Relaxed crystal structures

RhPS (R3), relaxed in PBE:
{"group": "R3", "cell": {"a": 8.04, "c": 9.843}, "sites": [["Rh", "3a", 0, 0, 0.007], ["Rh", "9b", 0.1707, 0.3275, 0.3368], ["P", "3a", 0, 0, 0.3894], ["P", "9b", 0.4282, 0.351, 0.4666], ["S", "3a", 0, 0, 0.6104], ["S", "9b", 0.5747, 0.646, 0.5393]]}
